Relaxed structures from a DFT study of F on Te's site at the coherent twin boundary on (111) in ZnTe (F-43m)

They can include metastable forms and reference structures, such as a clean host or a free molecule. Learned potentials proposed many of the starting structures, and made any amorphous part.

A guest at one site (FTe119Zn120, charge +1), relaxed in r2SCAN:
240
Lattice="12.9704 -7.4884 0 0 14.9769 0 0 0 35.3345" pbc="T T T"
Te 10.828 -3.758 2.638
Te 4.323 -0.06 2.615
Te 8.661 -0.01 2.621
Te 12.967 0 2.623
Te 10.789 3.731 2.638
Te 2.119 3.769 2.608
Te 6.528 3.769 2.608
Te 4.323 7.515 2.594
Te 8.65 7.489 2.622
Te 12.957 7.479 2.621
Te 2.153 11.224 2.624
Te 6.493 11.224 2.624
Zn 4.323 2.489 2.915
Zn 8.658 -4.993 3.517
Zn 6.526 -1.267 3.508
Zn 10.817 -1.264 3.516
Zn 12.959 2.496 3.517
Zn 10.8 6.225 3.515
Zn 2.184 6.283 3.473
Zn 6.463 6.283 3.473
Zn 4.323 10.003 3.513
Zn 2.121 13.71 3.508
Zn 12.962 -5.029 3.551
Zn 8.655 2.46 3.551
Te 6.456 -1.275 6.147
Te 2.115 6.258 6.132
Te 6.533 6.258 6.132
Te 2.192 13.702 6.146
Te 8.714 -4.982 6.163
Te 10.815 -1.252 6.16
Te 0.195 2.457 6.185
Te 8.452 2.458 6.186
Te 12.903 2.507 6.163
Te 10.803 6.237 6.16
Te 4.324 9.941 6.156
F 4.324 1.731 6.694
Zn 10.913 -6.235 7.048
Zn 10.704 1.254 7.048
Zn 4.324 12.421 7.044
Zn 8.65 -2.481 7.056
Zn 12.954 -2.539 7.074
Zn 2.44 1.171 7.098
Zn 6.208 1.171 7.098
Zn 8.664 4.949 7.073
Zn 12.968 5.007 7.056
Zn 2.108 8.771 7.053
Zn 6.539 8.77 7.053
Zn 4.324 5.563 7.257
Te 10.823 -6.229 9.698
Te 8.642 -2.483 9.704
Te 12.967 -2.486 9.714
Te 2.183 1.256 9.718
Te 6.465 1.256 9.718
Te 10.795 1.26 9.698
Te 8.651 5.003 9.714
Te 2.153 8.749 9.701
Te 6.494 8.749 9.701
Te 0.006 12.494 9.704
Te 4.324 12.477 9.695
Te 4.324 5.002 9.766
Zn 8.659 -4.979 10.594
Zn 2.173 -1.25 10.604
Zn 6.475 -1.25 10.604
Zn 10.798 -1.233 10.601
Zn 0.002 2.508 10.6
Zn 4.324 2.458 10.645
Zn 8.645 2.508 10.6
Zn 12.959 2.51 10.594
Zn 2.138 6.268 10.624
Zn 6.509 6.268 10.623
Zn 10.82 6.255 10.601
Zn 4.324 9.989 10.599
Te 8.651 -4.981 13.232
Te 2.165 -1.24 13.238
Te 6.483 -1.24 13.238
Te 10.808 -1.238 13.237
Te 0.005 2.502 13.236
Te 8.642 2.502 13.236
Te 12.967 2.507 13.232
Te 10.81 6.251 13.237
Te 4.324 9.991 13.234
Te 4.324 2.519 13.265
Te 2.157 6.256 13.253
Te 6.491 6.256 13.252
Zn 6.487 -3.738 14.123
Zn 10.812 -3.735 14.122
Zn 0.002 0.006 14.126
Zn 4.324 0.008 14.13
Zn 8.645 0.006 14.127
Zn 12.962 0.016 14.131
Zn 2.152 3.759 14.138
Zn 6.496 3.759 14.138
Zn 10.806 3.753 14.122
Zn 4.324 7.502 14.133
Zn 8.656 7.505 14.131
Zn 2.161 11.239 14.123
Te 6.486 -3.738 16.763
Te 10.81 -3.737 16.763
Te 0.001 0.007 16.766
Te 4.324 0.007 16.768
Te 8.646 0.007 16.766
Te 12.968 0.009 16.769
Te 2.16 3.753 16.774
Te 6.488 3.753 16.774
Te 10.808 3.751 16.762
Te 4.324 7.496 16.771
Te 8.65 7.498 16.769
Te 2.162 11.239 16.763
Zn 4.324 -2.491 17.649
Zn 8.648 -2.49 17.648
Zn 0 12.486 17.648
Zn 10.812 -6.232 17.652
Zn 12.967 -2.487 17.654
Zn 2.161 1.254 17.653
Zn 6.486 1.254 17.653
Zn 10.806 1.257 17.652
Zn 4.324 5 17.655
Zn 8.651 5.002 17.654
Zn 2.161 8.745 17.652
Zn 6.487 8.745 17.652
Te 10.81 -6.235 20.294
Te 4.324 -2.492 20.292
Te 8.647 -2.492 20.292
Te 2.162 1.252 20.295
Te 6.485 1.253 20.295
Te 10.808 1.253 20.294
Te -0.001 4.998 20.296
Te 4.324 4.997 20.297
Te 8.649 4.998 20.296
Te 2.162 8.742 20.295
Te 6.486 8.742 20.295
Te 0 12.485 20.292
Zn 8.648 -4.988 21.175
Zn 2.162 -1.245 21.174
Zn 6.485 -1.245 21.174
Zn 10.807 -1.243 21.175
Zn 0.001 2.501 21.176
Zn 4.323 2.5 21.176
Zn 8.647 2.501 21.176
Zn 2.161 6.245 21.176
Zn 6.486 6.245 21.175
Zn 10.81 6.245 21.175
Zn 0 9.989 21.175
Zn 4.324 9.989 21.175
Te 8.648 -4.99 23.821
Te 2.162 -1.247 23.82
Te 6.485 -1.246 23.82
Te 10.808 -1.246 23.821
Te 0 2.498 23.821
Te 4.324 2.497 23.822
Te 8.647 2.498 23.821
Te 2.161 6.242 23.821
Te 6.486 6.242 23.821
Te 10.81 6.243 23.821
Te 0 9.987 23.821
Te 4.324 9.987 23.821
Zn 6.486 -3.742 24.704
Zn 10.809 -3.742 24.704
Zn 0.001 0.002 24.704
Zn 4.323 0.001 24.705
Zn 8.646 0.002 24.704
Zn 2.162 3.746 24.704
Zn 6.485 3.746 24.704
Zn 10.808 3.746 24.704
Zn -0.001 7.491 24.704
Zn 4.324 7.49 24.703
Zn 8.648 7.49 24.704
Zn 2.161 11.234 24.704
Te 6.486 -3.745 27.363
Te 10.81 -3.744 27.363
Te 0.001 -0.001 27.363
Te 4.323 -0.002 27.365
Te 8.646 0 27.364
Te 2.162 3.744 27.364
Te 6.485 3.743 27.364
Te 10.808 3.744 27.363
Te -0.001 7.489 27.364
Te 4.324 7.488 27.362
Te 8.648 7.489 27.363
Te 2.161 11.233 27.364
Zn 8.648 -4.992 28.242
Zn 6.486 -1.249 28.245
Zn 10.808 -1.248 28.242
Zn 0.001 2.495 28.242
Zn 4.324 2.494 28.241
Zn 8.647 2.495 28.243
Zn 2.162 6.24 28.24
Zn 6.486 6.24 28.24
Zn 10.81 6.241 28.242
Zn -0.001 9.985 28.242
Zn 4.323 9.984 28.24
Zn 2.161 13.728 28.245
Te 8.649 -4.993 30.893
Te 6.487 -1.253 30.898
Te 10.806 -1.249 30.894
Te 0 2.493 30.894
Te 4.323 2.492 30.893
Te 8.647 2.493 30.895
Te 12.968 2.495 30.893
Te 2.161 6.238 30.892
Te 6.486 6.238 30.891
Te 10.811 6.24 30.893
Te 4.323 9.98 30.891
Te 2.16 13.724 30.898
Zn 8.649 -2.5 31.774
Zn 12.968 -2.497 31.758
Zn 2.161 1.244 31.765
Zn 6.485 1.244 31.765
Zn 10.809 1.246 31.768
Zn 4.323 4.989 31.757
Zn 8.649 4.991 31.758
Zn 12.968 4.988 31.774
Zn 2.159 8.735 31.761
Zn 6.487 8.735 31.761
Zn 10.808 8.735 31.768
Zn 4.323 12.475 31.762
Te 8.653 -2.504 34.432
Te 12.96 -2.493 34.416
Te 2.16 1.242 34.425
Te 6.487 1.242 34.425
Te 10.808 1.245 34.425
Te 4.323 4.989 34.416
Te 8.657 4.995 34.416
Te 12.964 4.985 34.432
Te 2.157 8.735 34.417
Te 6.489 8.735 34.417
Te 10.809 8.734 34.425
Te 4.323 12.463 34.42
Zn 10.814 -3.754 35.313
Zn 4.323 -0.022 35.27
Zn 8.652 -0.007 35.298
Zn 2.148 3.749 35.262
Zn 6.499 3.749 35.262
Zn 10.803 3.735 35.314
Zn 0 7.489 35.3
Zn 4.323 7.492 35.27
Zn 8.647 7.489 35.3
Zn 12.965 7.482 35.298
Zn 2.156 11.227 35.302
Zn 6.491 11.227 35.302

A guest at one site (FTe119Zn120, charge +1), relaxed in r2SCAN:
240
Lattice="12.9704 -7.4884 0 0 14.9769 0 0 0 35.3345" pbc="T T T"
Zn 2.231 3.7 0.081
Te 10.851 -3.762 2.634
Te 8.67 -0.017 2.63
Te 10.863 3.731 2.609
Te 0.034 7.455 2.634
Te 4.335 7.482 2.623
Te 8.671 7.471 2.624
Te 2.185 11.215 2.624
Te 6.521 11.187 2.609
Te 0.008 14.964 2.623
Te 4.358 -0.042 2.653
Te 6.535 3.729 2.654
Te 2.313 3.653 2.779
Zn 8.685 -5.013 3.502
Zn 6.519 -1.311 3.478
Zn 10.83 -1.264 3.5
Zn 0.053 2.481 3.48
Zn 8.715 2.493 3.479
Zn 2.199 6.197 3.481
Zn 6.494 6.239 3.465
Zn 10.823 6.217 3.505
Zn 0.034 9.957 3.502
Zn 4.348 9.979 3.504
Zn 2.163 13.716 3.464
Zn 4.536 2.369 3.694
F 4.971 2.122 5.637
Te 6.456 -1.261 6.121
Te 8.64 2.524 6.121
Te 6.522 6.266 6.133
Te 2.157 13.68 6.133
Te 8.629 -4.962 6.154
Te 12.921 -4.956 6.151
Te 10.8 -1.245 6.156
Te 12.933 2.494 6.154
Te 2.103 6.262 6.151
Te 10.799 6.255 6.158
Te 4.304 9.982 6.157
Zn 6.403 1.292 6.759
Zn 8.633 -2.463 7.058
Zn 12.931 -2.475 7.124
Zn 10.771 1.242 7.058
Zn 8.661 4.992 7.076
Zn 12.934 4.973 7.057
Zn 10.754 8.747 7.065
Zn 2.123 8.775 7.064
Zn 6.482 8.774 7.057
Zn 4.329 12.464 7.076
Zn 1.659 0.961 7.25
Zn 4.318 5.568 7.251
Te 6.408 1.291 9.498
Te 8.609 -2.466 9.703
Te 12.936 -2.478 9.75
Te 10.761 1.263 9.703
Te 8.618 5.012 9.712
Te 12.933 5.003 9.708
Te 2.123 8.762 9.713
Te 6.456 8.76 9.708
Te 10.766 8.754 9.713
Te 4.291 12.494 9.712
Te 2.112 1.255 9.765
Te 4.291 5.03 9.766
Zn 6.444 -1.178 10.54
Zn 8.563 2.495 10.54
Zn 8.61 -4.959 10.609
Zn 12.903 -4.971 10.641
Zn 10.761 -1.222 10.616
Zn 4.341 2.485 10.574
Zn 12.921 2.509 10.609
Zn 2.108 6.286 10.642
Zn 6.485 6.281 10.631
Zn 10.779 6.258 10.613
Zn 4.292 9.998 10.613
Zn 2.124 13.707 10.63
Te 8.615 -4.969 13.243
Te 6.455 -1.21 13.191
Te 10.775 -1.231 13.25
Te 4.292 2.512 13.208
Te 8.596 2.5 13.191
Te 12.933 2.51 13.243
Te 10.776 6.254 13.245
Te 4.293 10.004 13.245
Te 12.933 -4.981 13.265
Te 2.132 6.264 13.266
Te 6.461 6.261 13.257
Te 2.13 13.737 13.257
Zn 6.454 -3.705 14.11
Zn 10.772 -3.723 14.144
Zn 4.301 0.015 14.119
Zn 8.609 0.02 14.122
Zn 12.932 0.019 14.144
Zn 10.757 3.748 14.11
Zn 2.132 3.759 14.127
Zn 6.46 3.754 14.119
Zn 4.3 7.513 14.144
Zn 8.623 7.513 14.14
Zn 12.937 7.494 14.144
Zn 2.127 11.238 14.14
Te 6.462 -3.723 16.755
Te 10.785 -3.733 16.779
Te 4.303 0.013 16.759
Te 8.621 0.013 16.762
Te 12.946 0.011 16.78
Te 10.776 3.75 16.755
Te 2.144 3.752 16.766
Te 6.461 3.752 16.759
Te 4.303 7.502 16.78
Te 8.626 7.502 16.777
Te 12.947 7.495 16.779
Te 2.137 11.241 16.776
Zn 4.302 -2.483 17.654
Zn 8.622 -2.482 17.657
Zn 12.952 -2.488 17.659
Zn 2.142 1.256 17.657
Zn 6.463 1.258 17.656
Zn 10.781 1.258 17.657
Zn 4.305 5.001 17.657
Zn 8.622 5.001 17.654
Zn 12.939 4.994 17.655
Zn 2.139 8.746 17.666
Zn 10.788 8.747 17.666
Zn 6.466 8.759 17.655
Te 8.632 -2.49 20.299
Te 12.959 -2.493 20.301
Te 2.149 1.251 20.298
Te 6.471 1.253 20.298
Te 10.793 1.252 20.299
Te 4.311 4.996 20.299
Te 8.632 4.995 20.297
Te 12.953 4.993 20.298
Te 2.148 8.74 20.306
Te 6.473 8.746 20.298
Te 10.796 8.741 20.306
Te 4.31 12.487 20.297
Zn 8.635 -4.986 21.187
Zn 12.96 -4.989 21.186
Zn 6.472 -1.243 21.185
Zn 10.796 -1.245 21.183
Zn 4.311 2.5 21.185
Zn 8.632 2.5 21.185
Zn 12.955 2.498 21.187
Zn 2.151 6.243 21.186
Zn 6.473 6.247 21.181
Zn 10.794 6.242 21.185
Zn 4.311 9.991 21.185
Zn 2.147 13.731 21.181
Te 12.968 -4.995 23.831
Te 10.806 -1.251 23.829
Te 6.482 -1.249 23.83
Te 4.319 2.494 23.83
Te 8.642 2.492 23.831
Te 12.966 2.493 23.831
Te 2.159 6.237 23.831
Te 6.481 6.239 23.828
Te 10.804 6.238 23.83
Te 4.32 9.983 23.83
Te 8.644 9.983 23.831
Te 2.157 13.727 23.827
Zn 10.807 -3.747 24.718
Zn 4.32 -0.003 24.715
Zn 8.646 -0.004 24.721
Zn 12.968 -0.004 24.718
Zn 2.159 3.741 24.719
Zn 6.482 3.742 24.715
Zn 10.804 3.741 24.716
Zn 4.321 7.486 24.718
Zn 8.643 7.485 24.716
Zn 12.967 7.485 24.718
Zn 2.158 11.231 24.716
Zn 6.482 11.231 24.716
Te 10.817 -3.754 27.377
Te 4.332 -0.008 27.375
Te 8.66 -0.012 27.381
Te 2.169 3.735 27.378
Te 6.492 3.734 27.375
Te 10.814 3.735 27.374
Te 0.008 7.478 27.377
Te 4.329 7.48 27.377
Te 8.65 7.479 27.375
Te 2.168 11.227 27.375
Te 6.492 11.225 27.374
Te 0.006 14.969 27.377
Zn 2.17 -1.254 28.258
Zn 6.494 -1.257 28.258
Zn 10.824 -1.261 28.269
Zn 0.009 2.488 28.262
Zn 4.331 2.487 28.259
Zn 8.655 2.485 28.258
Zn 2.169 6.23 28.262
Zn 6.49 6.228 28.258
Zn 10.813 6.231 28.256
Zn 0.007 9.976 28.254
Zn 4.33 9.978 28.256
Zn 8.654 9.976 28.254
Te 2.18 -1.256 30.91
Te 6.505 -1.262 30.909
Te 10.842 -1.272 30.923
Te 0.018 2.482 30.915
Te 4.34 2.482 30.912
Te 8.664 2.478 30.909
Te 2.179 6.225 30.915
Te 6.496 6.221 30.91
Te 10.82 6.225 30.907
Te 0.015 9.971 30.903
Te 4.338 9.975 30.906
Te 8.662 9.971 30.903
Zn 4.342 -2.506 31.784
Zn 8.669 -2.511 31.78
Zn 2.18 1.239 31.793
Zn 6.503 1.233 31.784
Zn 10.828 1.229 31.781
Zn 0.035 4.967 31.819
Zn 4.336 4.973 31.794
Zn 8.66 4.974 31.784
Zn 2.178 8.725 31.777
Zn 6.5 8.72 31.771
Zn 10.823 8.721 31.777
Zn 0.018 12.469 31.771
Te 4.349 -2.506 34.442
Te 8.679 -2.515 34.435
Te 6.511 1.229 34.442
Te 10.838 1.224 34.435
Te 8.665 4.968 34.442
Te 2.181 8.721 34.432
Te 6.506 8.714 34.424
Te 10.828 8.72 34.432
Te 0.026 12.467 34.425
Te 2.188 1.234 34.456
Te 0.065 4.95 34.487
Te 4.345 4.97 34.456
Zn 10.841 -3.761 35.31
Zn 4.349 -0.009 35.32
Zn 8.675 -0.021 35.31
Zn 6.502 3.72 35.321
Zn 10.838 3.725 35.291
Zn 0.027 7.462 35.31
Zn 4.344 7.475 35.298
Zn 8.668 7.469 35.3
Zn 2.186 11.217 35.3
Zn 6.513 11.21 35.29
Zn 0.018 14.96 35.299

A guest at one site (FTe119Zn120, charge +1), relaxed in r2SCAN:
240
Lattice="12.9704 -7.4884 0 0 14.9769 0 0 0 35.3345" pbc="T T T"
Zn 4.323 0.085 0.078
Te 12.966 -7.472 2.62
Te 6.476 -3.695 2.631
Te 10.808 -3.712 2.622
Te 8.65 0.016 2.62
Te 12.951 0.056 2.606
Te 10.809 3.777 2.622
Te 4.323 7.52 2.627
Te 8.666 7.545 2.606
Te 2.17 11.282 2.631
Te 2.146 3.798 2.651
Te 6.5 3.798 2.651
Te 4.323 0.18 2.776
Zn 12.963 -4.981 3.461
Zn 8.643 -4.946 3.5
Zn 2.177 -1.192 3.478
Zn 6.469 -1.192 3.478
Zn 10.819 -1.221 3.502
Zn 8.654 2.507 3.461
Zn 2.127 6.304 3.476
Zn 6.519 6.304 3.476
Zn 10.798 6.267 3.502
Zn 0.004 10.031 3.5
Zn 4.323 10.015 3.498
Zn 4.323 2.747 3.692
F 4.323 3.249 5.635
Te 12.928 -4.969 6.13
Te 6.477 -1.305 6.148
Te 8.689 2.52 6.13
Te 2.138 6.225 6.118
Te 6.509 6.225 6.118
Te 2.171 13.671 6.148
Te 10.799 -1.26 6.155
Te 10.819 6.229 6.155
Te 0.019 9.958 6.152
Te 4.324 9.98 6.153
Te 8.628 9.958 6.152
Zn 4.323 4.904 6.756
Zn 8.664 -2.545 7.062
Zn 12.961 -2.479 7.074
Zn 10.842 1.23 7.054
Zn 12.954 4.944 7.062
Zn 8.656 5.01 7.074
Zn 2.185 8.712 7.056
Zn 6.463 8.712 7.055
Zn 10.776 8.719 7.054
Zn 4.324 12.44 7.121
Zn 1.665 0.96 7.248
Zn 6.983 0.96 7.248
Te 4.324 4.909 9.496
Te 8.652 -2.537 9.711
Te 12.967 -2.526 9.709
Te 10.816 1.216 9.705
Te 8.651 4.962 9.71
Te 12.967 4.952 9.711
Te 2.171 8.693 9.701
Te 6.477 8.693 9.7
Te 10.802 8.704 9.705
Te 4.324 12.447 9.747
Te 2.144 1.206 9.763
Te 6.503 1.207 9.763
Zn 2.204 6.174 10.537
Zn 6.444 6.174 10.537
Zn 12.934 -5.008 10.627
Zn 6.5 -1.312 10.639
Zn 10.807 -1.277 10.61
Zn 4.324 2.522 10.571
Zn 8.684 2.48 10.627
Zn 10.811 6.212 10.61
Zn 0.013 9.941 10.606
Zn 4.324 9.936 10.613
Zn 8.635 9.94 10.606
Zn 2.148 13.665 10.639
Te 10.812 -1.278 13.242
Te 4.324 2.466 13.205
Te 2.182 6.2 13.188
Te 6.466 6.2 13.188
Te 10.806 6.21 13.242
Te 0.006 9.951 13.24
Te 4.324 9.952 13.247
Te 8.642 9.951 13.24
Te 12.964 -5.018 13.254
Te 6.493 -1.28 13.263
Te 8.655 2.47 13.254
Te 2.155 13.697 13.263
Zn 10.798 -3.772 14.137
Zn 4.324 -0.027 14.124
Zn 8.658 -0.027 14.141
Zn 2.165 3.722 14.116
Zn 6.483 3.722 14.116
Zn 10.82 3.717 14.137
Zn 0.021 7.447 14.107
Zn 8.627 7.447 14.107
Zn 4.324 7.451 14.119
Zn 12.96 7.462 14.141
Zn 2.163 11.195 14.141
Zn 6.485 11.195 14.141
Te 10.806 -3.764 16.773
Te 4.324 -0.014 16.763
Te 8.652 -0.019 16.777
Te 2.166 3.725 16.756
Te 6.483 3.725 16.756
Te 10.813 3.724 16.773
Te 0.01 7.463 16.752
Te 4.324 7.465 16.759
Te 8.638 7.463 16.752
Te 12.967 7.47 16.776
Te 2.163 11.212 16.777
Te 6.485 11.212 16.777
Zn 8.646 -2.514 17.663
Zn 2.161 1.233 17.654
Zn 6.487 1.233 17.654
Zn 10.821 1.226 17.652
Zn 0.003 4.972 17.651
Zn 4.324 4.973 17.653
Zn 8.645 4.972 17.651
Zn 2.165 8.713 17.654
Zn 6.483 8.713 17.654
Zn 10.798 8.714 17.652
Zn 0.002 12.462 17.663
Zn 4.324 12.467 17.656
Te 8.647 -2.505 20.303
Te 2.162 1.241 20.296
Te 6.486 1.241 20.296
Te 10.814 1.238 20.295
Te 0.002 4.983 20.294
Te 4.324 4.983 20.295
Te 8.646 4.983 20.294
Te 2.163 8.726 20.296
Te 6.485 8.726 20.296
Te 10.804 8.726 20.295
Te 0.001 12.472 20.303
Te 4.324 12.474 20.298
Zn 12.968 -5.001 21.178
Zn 6.485 -1.254 21.184
Zn 10.811 -1.257 21.182
Zn 4.324 2.489 21.182
Zn 8.65 2.487 21.178
Zn 2.163 6.231 21.182
Zn 6.484 6.231 21.182
Zn 10.806 6.232 21.182
Zn 0.003 9.976 21.184
Zn 4.324 9.977 21.18
Zn 8.645 9.976 21.184
Zn 2.162 13.723 21.183
Te 8.646 -4.991 23.829
Te 2.162 -1.245 23.829
Te 6.485 -1.245 23.829
Te 10.809 -1.247 23.827
Te 0 2.497 23.825
Te 4.323 2.498 23.827
Te 8.647 2.497 23.825
Te 2.163 6.242 23.828
Te 6.483 6.242 23.828
Te 10.808 6.242 23.827
Te 0.001 9.986 23.829
Te 4.323 9.987 23.826
Zn 6.484 -3.74 24.715
Zn 10.809 -3.742 24.713
Zn -0.001 0.003 24.715
Zn 4.323 0.004 24.716
Zn 8.647 0.003 24.715
Zn 2.161 3.747 24.713
Zn 6.485 3.747 24.713
Zn 10.808 3.746 24.713
Zn 0.001 7.49 24.713
Zn 4.323 7.494 24.718
Zn 8.646 7.49 24.713
Zn 2.163 11.237 24.715
Te 6.485 -3.729 27.374
Te 10.811 -3.733 27.372
Te 0 0.012 27.375
Te 4.323 0.014 27.375
Te 8.646 0.012 27.375
Te 2.163 3.758 27.372
Te 6.483 3.758 27.372
Te 10.806 3.755 27.372
Te 0.001 7.501 27.372
Te 4.323 7.509 27.378
Te 8.646 7.501 27.372
Te 2.162 11.248 27.374
Zn 8.647 -4.979 28.251
Zn 2.163 -1.233 28.259
Zn 6.484 -1.233 28.259
Zn 10.81 -1.236 28.253
Zn 0.003 2.509 28.256
Zn 4.323 2.51 28.257
Zn 8.643 2.509 28.256
Zn 2.163 6.256 28.255
Zn 6.483 6.255 28.255
Zn 10.807 6.252 28.253
Zn 0 9.998 28.251
Zn 4.323 10.007 28.266
Te 8.647 -4.97 30.901
Te 2.162 -1.223 30.913
Te 6.484 -1.223 30.913
Te 10.812 -1.228 30.904
Te 0.007 2.518 30.907
Te 4.323 2.52 30.909
Te 8.639 2.518 30.907
Te 2.164 6.267 30.906
Te 6.482 6.267 30.907
Te 10.805 6.26 30.904
Te -0.001 10.007 30.901
Te 4.323 10.028 30.921
Zn 10.811 -6.217 31.769
Zn 4.323 -2.451 31.817
Zn 8.648 -2.474 31.775
Zn 2.167 1.271 31.791
Zn 6.479 1.271 31.791
Zn 10.805 1.272 31.768
Zn 0.005 5.015 31.782
Zn 4.323 5.017 31.782
Zn 8.642 5.015 31.782
Zn 12.968 5.015 31.775
Zn 2.164 8.766 31.778
Zn 6.482 8.766 31.778
Te 10.813 -6.208 34.422
Te 8.647 -2.469 34.429
Te 10.804 1.28 34.422
Te 0.008 5.022 34.439
Te 4.323 5.026 34.44
Te 8.638 5.022 34.439
Te 2.164 8.776 34.433
Te 6.482 8.776 34.433
Te -0.001 12.508 34.429
Te 4.323 -2.416 34.484
Te 2.166 1.28 34.453
Te 6.48 1.28 34.453
Zn 12.968 -7.462 35.296
Zn 6.48 -3.705 35.308
Zn 10.811 -3.713 35.297
Zn 8.649 0.027 35.296
Zn 12.968 0.038 35.288
Zn 2.171 3.774 35.318
Zn 6.476 3.774 35.318
Zn 10.806 3.775 35.297
Zn 4.323 7.526 35.308
Zn 8.649 7.526 35.288
Zn 2.167 11.272 35.307
